Relaxed structures: Fm-3m CoSi2(111) on Fd-3m C(111)

3 cells of CoSi2(111) on 7 of C(111), with [1-21] along [2-31]; the film is strained by +2.4% and +2.4% in the plane and −1.4% along its normal. The learned potential PET-MAD placed the film on the substrate, for up to three pairs of terminations. DFT then relaxed up to 6 Å on each side of the interface, with the rest of the substrate held and the rest of the film rigid, and the same atoms of each slab alone.

The strained slab of Fm-3m CoSi2(111) alone (12 Co and 24 Si atoms), relaxed in r2SCAN+rVV10:
36
Lattice="-1.2582 6.5379 0 -5.0329 -4.3586 0 0 0 24" pbc="T T F"
Si -3.863 -1.25 6.911
Si -2.605 2.382 6.911
Si -1.347 6.014 6.911
Co -2.185 0.203 7.508
Co -4.702 3.108 7.508
Co -0.927 3.835 7.508
Si -4.284 0.93 8.199
Si -0.509 1.656 8.199
Si -3.026 4.562 8.199
Si -2.185 0.202 9.772
Si -4.702 3.108 9.772
Si -0.927 3.835 9.772
Co -4.278 0.928 10.501
Co -0.504 1.654 10.501
Co -3.02 4.56 10.501
Si -3.856 -1.253 11.194
Si -2.598 2.38 11.194
Si -1.339 6.012 11.194
Si -4.293 0.934 12.786
Si -0.518 1.66 12.786
Si -3.035 4.566 12.786
Co -3.872 -1.243 13.505
Co -2.614 2.39 13.505
Co -1.356 6.022 13.505
Si -2.197 0.208 14.236
Si -4.714 3.113 14.236
Si -0.939 3.84 14.236
Si -3.873 -1.246 15.809
Si -2.615 2.386 15.809
Si -1.356 6.018 15.809
Co -2.193 0.206 16.522
Co -4.71 3.112 16.522
Co -0.935 3.838 16.522
Si -4.293 0.935 17.112
Si -0.518 1.662 17.112
Si -3.035 4.567 17.112
